Relaxed structures: Cd3SbBr3

In Cd3SbBr3, every Br atom was replaced by Cl or I. Each began in the structure of Cd3SbBr3, and the atoms and the lattice relaxed within its symmetry.

Cd3SbBr3 (Pm-3m), relaxed in LDA (GPAW):
{"group": "Pm-3m", "cell": {"a": 5.691}, "sites": [["Br", "3d", 0, 0, 0.5], ["Cd", "3c", 0, 0.5, 0.5], ["Sb", "1b", 0.5, 0.5, 0.5]]}

Cd3SbBr3 (Pm-3m), relaxed in SCAN (VASP):
{"group": "Pm-3m", "cell": {"a": 5.819}, "sites": [["Br", "3d", 0, 0, 0.5], ["Cd", "3c", 0, 0.5, 0.5], ["Sb", "1b", 0.5, 0.5, 0.5]]}

Cd3SbBr3 (Pm-3m), relaxed in HSE06 (VASP):
{"group": "Pm-3m", "cell": {"a": 5.852}, "sites": [["Br", "3d", 0, 0, 0.5], ["Cd", "3c", 0, 0.5, 0.5], ["Sb", "1b", 0.5, 0.5, 0.5]]}

Cd3SbBr3 (Pm-3m), relaxed in optB88-vdW (SIESTA):
{"group": "Pm-3m", "cell": {"a": 5.897}, "sites": [["Br", "3d", 0, 0, 0.5], ["Cd", "3c", 0, 0.5, 0.5], ["Sb", "1b", 0.5, 0.5, 0.5]]}

Cd3SbCl3 (Pm-3m), unstable to distortion according to a learned potential, relaxed in PBEsol (VASP):
{"group": "Pm-3m", "cell": {"a": 5.626}, "sites": [["Cd", "3c", 0, 0.5, 0.5], ["Cl", "3d", 0, 0, 0.5], ["Sb", "1b", 0.5, 0.5, 0.5]]}

Cd3SbCl3 (Pm-3m), unstable to distortion according to a learned potential, relaxed in LDA (GPAW):
{"group": "Pm-3m", "cell": {"a": 5.534}, "sites": [["Cd", "3c", 0, 0.5, 0.5], ["Cl", "3d", 0, 0, 0.5], ["Sb", "1b", 0.5, 0.5, 0.5]]}

Cd3SbCl3 (Pm-3m), unstable to distortion according to a learned potential, relaxed in SCAN (VASP):
{"group": "Pm-3m", "cell": {"a": 5.65}, "sites": [["Cd", "3c", 0, 0.5, 0.5], ["Cl", "3d", 0, 0, 0.5], ["Sb", "1b", 0.5, 0.5, 0.5]]}

Cd3SbCl3 (Pm-3m), unstable to distortion according to a learned potential, relaxed in HSE06 (VASP):
{"group": "Pm-3m", "cell": {"a": 5.693}, "sites": [["Cd", "3c", 0, 0.5, 0.5], ["Cl", "3d", 0, 0, 0.5], ["Sb", "1b", 0.5, 0.5, 0.5]]}

Cd3SbCl3 (Pm-3m), unstable to distortion according to a learned potential, relaxed in optB88-vdW (SIESTA):
{"group": "Pm-3m", "cell": {"a": 5.728}, "sites": [["Cd", "3c", 0, 0.5, 0.5], ["Cl", "3d", 0, 0, 0.5], ["Sb", "1b", 0.5, 0.5, 0.5]]}

Cd3SbI3 (Pm-3m), unstable to distortion according to a learned potential, relaxed in PBEsol (VASP):
{"group": "Pm-3m", "cell": {"a": 6.024}, "sites": [["Cd", "3c", 0, 0.5, 0.5], ["I", "3d", 0, 0, 0.5], ["Sb", "1b", 0.5, 0.5, 0.5]]}

Cd3SbI3 (Pm-3m), unstable to distortion according to a learned potential, relaxed in LDA (GPAW):
{"group": "Pm-3m", "cell": {"a": 5.938}, "sites": [["Cd", "3c", 0, 0.5, 0.5], ["I", "3d", 0, 0, 0.5], ["Sb", "1b", 0.5, 0.5, 0.5]]}

Cd3SbI3 (Pm-3m), unstable to distortion according to a learned potential, relaxed in SCAN (VASP):
{"group": "Pm-3m", "cell": {"a": 6.095}, "sites": [["Cd", "3c", 0, 0.5, 0.5], ["I", "3d", 0, 0, 0.5], ["Sb", "1b", 0.5, 0.5, 0.5]]}

Cd3SbI3 (Pm-3m), unstable to distortion according to a learned potential, relaxed in HSE06 (VASP):
{"group": "Pm-3m", "cell": {"a": 6.107}, "sites": [["Cd", "3c", 0, 0.5, 0.5], ["I", "3d", 0, 0, 0.5], ["Sb", "1b", 0.5, 0.5, 0.5]]}

Cd3SbI3 (Pm-3m), unstable to distortion according to a learned potential, relaxed in optB88-vdW (SIESTA):
{"group": "Pm-3m", "cell": {"a": 6.157}, "sites": [["Cd", "3c", 0, 0.5, 0.5], ["I", "3d", 0, 0, 0.5], ["Sb", "1b", 0.5, 0.5, 0.5]]}

Cd3SbCl3 (Pm-3m), held on the lattice of Cd3SbBr3, relaxed in r2SCAN (VASP):
{"group": "Pm-3m", "cell": {"a": 5.843}, "sites": [["Cd", "3c", 0, 0.5, 0.5], ["Cl", "3d", 0, 0, 0.5], ["Sb", "1b", 0.5, 0.5, 0.5]]}

Cd3SbCl3 (Pm-3m), held on the lattice of Cd3SbBr3, relaxed in PBEsol (VASP):
{"group": "Pm-3m", "cell": {"a": 5.779}, "sites": [["Cd", "3c", 0, 0.5, 0.5], ["Cl", "3d", 0, 0, 0.5], ["Sb", "1b", 0.5, 0.5, 0.5]]}

Cd3SbCl3 (Pm-3m), held on the lattice of Cd3SbBr3, relaxed in LDA (GPAW):
{"group": "Pm-3m", "cell": {"a": 5.691}, "sites": [["Cd", "3c", 0, 0.5, 0.5], ["Cl", "3d", 0, 0, 0.5], ["Sb", "1b", 0.5, 0.5, 0.5]]}

Cd3SbCl3 (Pm-3m), held on the lattice of Cd3SbBr3, relaxed in SCAN (VASP):
{"group": "Pm-3m", "cell": {"a": 5.819}, "sites": [["Cd", "3c", 0, 0.5, 0.5], ["Cl", "3d", 0, 0, 0.5], ["Sb", "1b", 0.5, 0.5, 0.5]]}

Cd3SbCl3 (Pm-3m), held on the lattice of Cd3SbBr3, relaxed in HSE06 (VASP):
{"group": "Pm-3m", "cell": {"a": 5.852}, "sites": [["Cd", "3c", 0, 0.5, 0.5], ["Cl", "3d", 0, 0, 0.5], ["Sb", "1b", 0.5, 0.5, 0.5]]}

Cd3SbCl3 (Pm-3m), held on the lattice of Cd3SbBr3, relaxed in optB88-vdW (SIESTA):
{"group": "Pm-3m", "cell": {"a": 5.897}, "sites": [["Cd", "3c", 0, 0.5, 0.5], ["Cl", "3d", 0, 0, 0.5], ["Sb", "1b", 0.5, 0.5, 0.5]]}
